Relaxed surfaces of ScAlCu2 (Fm-3m)

Miller indices refer to the conventional cell with roughly a = 6.1 Å. A slab's termination, or an adsorbate's site, needn't be the most stable one. Unless it was free, the lattice is the bulk crystal's, which may come from another functional.

A (110) slab (7 Al, 14 Cu and 7 Sc atoms), relaxed in PBEsol:
28
Lattice="4.3325 0 0 0 6.1271 0 0 0 27.8976" pbc="T T F"
Sc 0 0 7.276
Cu 2.166 1.637 7.56
Al 0 3.064 7.57
Cu 2.166 4.49 7.56
Cu 0 1.425 9.536
Cu 0 4.702 9.536
Al 2.166 0 9.575
Sc 2.166 3.064 9.696
Sc 0 0 11.769
Cu 2.166 1.494 11.813
Al 0 3.064 11.765
Cu 2.166 4.633 11.813
Al 2.166 0 13.949
Cu 0 1.54 13.949
Sc 2.166 3.064 13.949
Cu 0 4.588 13.949
Sc 0 0 16.128
Cu 2.166 1.494 16.085
Al 0 3.064 16.132
Cu 2.166 4.633 16.085
Sc 2.166 3.064 18.202
Al 2.166 0 18.323
Cu 0 1.425 18.361
Cu 0 4.702 18.361
Cu 2.166 1.637 20.338
Al 0 3.064 20.327
Cu 2.166 4.49 20.338
Sc 0 0 20.621

A (111) slab (4 Al, 8 Cu and 4 Sc atoms), relaxed in PBEsol with the first 6 atoms held:
16
Lattice="4.3325 0 0 -2.1663 3.7521 0 0 0 28.1656" pbc="T T F"
Al 2.166 1.251 11.872
Cu 0 0 12.756
Sc 0 2.501 13.641
Cu 2.166 1.251 14.525
Al 0 0 15.409
Cu 0 2.501 16.294
Cu 0 0 7.638
Cu 2.166 1.251 8.44
Al 0 2.501 8.378
Sc 0 0 10.057
Cu 0 2.501 11.059
Sc 2.166 1.251 17.18
Cu 0 0 18.098
Al 0 2.501 18.972
Cu 2.166 1.251 19.815
Sc 0 0 20.707

A (331) slab (16 Al, 32 Cu and 16 Sc atoms), relaxed in PBEsol:
64
Lattice="4.3325 0 0 0 18.8851 0 0 0 26.1453" pbc="T T F"
Sc 0 0.085 7.559
Cu 0 7.821 8.006
Cu 2.166 17.361 7.956
Al 2.166 6.482 8.339
Al 0 16.029 8.252
Cu 2.166 14.627 8.548
Sc 0 12.981 8.613
Sc 2.166 3.483 8.719
Cu 0 5.147 8.69
Cu 2.166 8.869 8.962
Cu 2.166 11.465 9.191
Cu 0 2.073 9.273
Al 0 10.008 9.467
Al 2.166 0.56 9.579
Cu 0 17.96 9.967
Sc 0 7.146 10.36
Sc 2.166 16.44 10.367
Cu 0 14.828 10.527
Cu 2.166 5.415 10.641
Al 2.166 13.407 10.852
Al 0 4.041 10.984
Cu 0 11.987 11.141
Cu 2.166 2.604 11.237
Sc 2.166 10.323 11.487
Sc 0 1.042 11.688
Cu 2.166 18.447 12.048
Cu 0 8.947 12.218
Al 0 16.861 12.387
Al 2.166 7.383 12.489
Cu 2.166 15.333 12.741
Cu 0 6.005 12.852
Sc 0 13.897 13.004
Sc 2.166 4.491 13.141
Cu 2.166 12.383 13.294
Cu 0 3.056 13.404
Al 0 11.005 13.657
Al 2.166 1.527 13.758
Cu 2.166 9.441 13.927
Cu 0 18.826 14.098
Sc 2.166 17.346 14.457
Sc 0 8.065 14.658
Cu 0 15.784 14.908
Cu 2.166 6.401 15.005
Al 2.166 14.347 15.161
Al 0 4.981 15.293
Cu 0 12.973 15.504
Cu 2.166 3.56 15.619
Sc 0 1.949 15.779
Sc 2.166 11.242 15.786
Cu 2.166 0.428 16.179
Al 0 17.828 16.566
Al 2.166 8.38 16.679
Cu 2.166 16.315 16.872
Cu 0 6.923 16.955
Cu 0 9.519 17.183
Sc 0 14.905 17.426
Sc 2.166 5.407 17.533
Cu 2.166 13.241 17.455
Cu 0 3.761 17.597
Al 0 11.906 17.806
Al 2.166 2.359 17.893
Cu 2.166 10.567 18.139
Cu 0 1.027 18.189
Sc 2.166 18.303 18.586

A (221) slab (10 Al, 20 Cu and 10 Sc atoms), relaxed in PBEsol:
40
Lattice="4.3325 0 0 0 12.9976 0 0 0 25.1119" pbc="T T F"
Cu 2.166 4.28 7.679
Sc 2.166 9.571 7.976
Al 0 2.984 8.156
Cu 0 5.432 8.521
Cu 0 8.042 8.505
Cu 2.166 1.666 8.64
Sc 0 0.022 8.8
Al 2.166 6.624 8.881
Cu 2.166 11.686 9.514
Al 0 10.163 9.934
Sc 2.166 3.836 10.081
Cu 0 2.118 10.537
Cu 2.166 8.709 10.471
Sc 0 7.111 10.885
Al 2.166 0.776 11.057
Cu 0 12.351 11.357
Cu 2.166 5.828 11.727
Sc 2.166 10.872 12.011
Al 0 4.267 12.131
Cu 0 9.354 12.436
Cu 2.166 2.922 12.676
Al 2.166 8.009 12.98
Sc 0 1.404 13.101
Cu 0 6.448 13.384
Cu 2.166 12.922 13.755
Al 0 11.5 14.055
Sc 2.166 5.165 14.227
Cu 0 3.567 14.641
Cu 2.166 10.158 14.575
Sc 0 8.44 15.031
Al 2.166 2.112 15.178
Cu 0 0.589 15.598
Al 0 5.651 16.231
Sc 2.166 12.253 16.312
Cu 0 10.61 16.472
Cu 2.166 4.234 16.607
Cu 2.166 6.844 16.59
Al 2.166 9.291 16.955
Sc 0 2.704 17.136
Cu 0 7.996 17.432
